Relaxed structures: In0.6875Ga0.3125As/GaAs0.75Sb0.25 on In0.25Ga0.75As(001)

Each layer is strained to the substrate's lattice, and an alloy is one quasirandom cell.

Bulk GaAs0.75Sb0.25, strained in its (001) plane (12 As, 16 Ga and 4 Sb atoms), relaxed in r2SCAN+rVV10:
32
Lattice="8.1459 0 0 0 8.1459 0 0 0 11.541" pbc="T T T"
Ga 0.101 4.059 0.646
Ga 0.021 0.016 0.726
Ga 4.052 0.001 0.745
Ga 3.968 4.074 0.671
As 2.022 0.014 2.139
As 6.126 0.021 2.142
As 2.019 4.055 2.136
Sb 6.124 4.063 2.14
Ga 1.962 6.11 3.479
Ga 2.031 2.03 3.561
Ga 6.21 6.205 3.604
Ga 6.111 1.954 3.678
As 0.046 2.02 5.022
As 4.024 2.017 5.024
As 0.062 6.126 5.018
Sb 4.038 6.122 5.026
Ga 0.106 0.002 6.436
Ga 0.088 4.07 6.415
Ga 3.963 0.089 6.518
Ga 3.98 3.978 6.495
As 2.015 0.016 7.958
Sb 6.124 0.016 7.959
As 2.016 4.057 7.953
Sb 6.123 4.055 7.96
Ga 2.018 2.022 9.372
Ga 2.034 6.124 9.354
Ga 6.105 6.109 9.534
Ga 6.121 2.035 9.562
As 0.05 2.02 10.846
As 4.021 2.023 10.847
As 0.046 6.125 10.843
As 4.022 6.125 10.846

A superlattice of the two layers (42 As, 30 Ga, 18 In and 6 Sb atoms), relaxed in r2SCAN:
96
Lattice="8.1459 0 0 0 8.1459 0 0 0 35.7592" pbc="T T T"
In 0 4.066 0.62
In 0.034 0.011 0.741
In 4.079 3.962 0.734
Ga 4.045 0.089 0.776
As 6.014 0.045 2.215
As 2.139 0.036 2.283
As 6.146 4.038 2.263
As 2.007 4.058 2.268
In 6.068 6.117 3.789
In 6.098 2.038 3.896
In 2.053 2.064 3.913
In 2.087 6.102 3.856
As 8.122 6.125 5.362
As 8.143 2.031 5.473
As 4.081 2.152 5.544
As 4.109 6.012 5.49
Ga 4.1 4.105 7.014
In 8.118 4.117 7.013
In 4.097 8.134 6.987
In 8.116 8.11 7.015
As 2.143 4.177 8.471
As 2.043 8.051 8.545
As 6.097 0.005 8.639
As 6.002 4.082 8.567
In 2.073 2.053 9.983
Ga 6.065 2.051 9.99
Ga 2.082 6.104 9.977
Ga 6.074 6.106 9.985
As 0.005 6.075 11.299
As 8.044 2.076 11.393
As 4.079 6.183 11.428
As 4.168 1.961 11.523
Ga 4.109 8.117 12.94
In 8.115 8.121 12.907
In 4.089 4.101 12.999
In 8.127 4.104 12.994
As 2.129 8.137 14.368
As 6.019 8.108 14.459
As 2.035 4.081 14.569
As 6.109 4.1 14.605
In 2.074 1.965 16.058
In 6.077 1.993 16.094
In 2.054 6.181 16.085
In 6.092 6.146 16.171
As 0.017 1.98 17.644
As 4.059 2.004 17.739
As 0.028 6.155 17.723
As 4.043 6.142 17.763
Ga 0.079 4.034 18.98
Ga 0 0.032 19.124
Ga 3.986 4.069 19.071
Ga 4.075 0.006 19.172
As 2.015 0.023 20.519
As 2 4.044 20.485
Sb 6.138 4.056 20.53
As 6.134 0.027 20.563
Ga 1.954 6.103 21.836
Ga 2.026 2.035 21.934
Ga 6.222 6.199 21.991
Ga 6.116 1.96 22.075
As 0.051 2.022 23.403
As 4.019 2.019 23.396
As 0.071 6.122 23.393
Sb 4.033 6.115 23.384
Ga 0.107 0 24.804
Ga 0.091 4.069 24.785
Ga 3.959 0.083 24.878
Ga 3.976 3.978 24.858
As 2.014 0.013 26.32
Sb 6.123 0.011 26.321
As 2.017 4.057 26.309
Sb 6.122 4.056 26.315
Ga 2.016 2.027 27.721
Ga 2.03 6.117 27.704
Ga 6.126 2.038 27.914
Ga 6.108 6.102 27.892
As 0.056 2.031 29.2
As 4.017 2.025 29.182
As 0.052 6.109 29.196
As 4.015 6.116 29.182
Ga 3.958 4.071 30.549
Ga 0.033 0.01 30.589
Ga 0.108 4.058 30.571
Ga 4.041 8.143 30.598
As 2.029 0.004 32.007
As 6.12 0.016 31.955
Sb 6.098 4.061 32.022
As 2.041 4.053 32.057
Ga 1.982 6.127 33.389
Ga 6.182 6.233 33.438
Ga 6.09 1.916 33.504
Ga 2.05 1.997 33.453
As 0.012 1.991 34.819
As 0.022 6.155 34.829
As 4.056 1.911 34.905
Sb 4.068 6.205 34.936
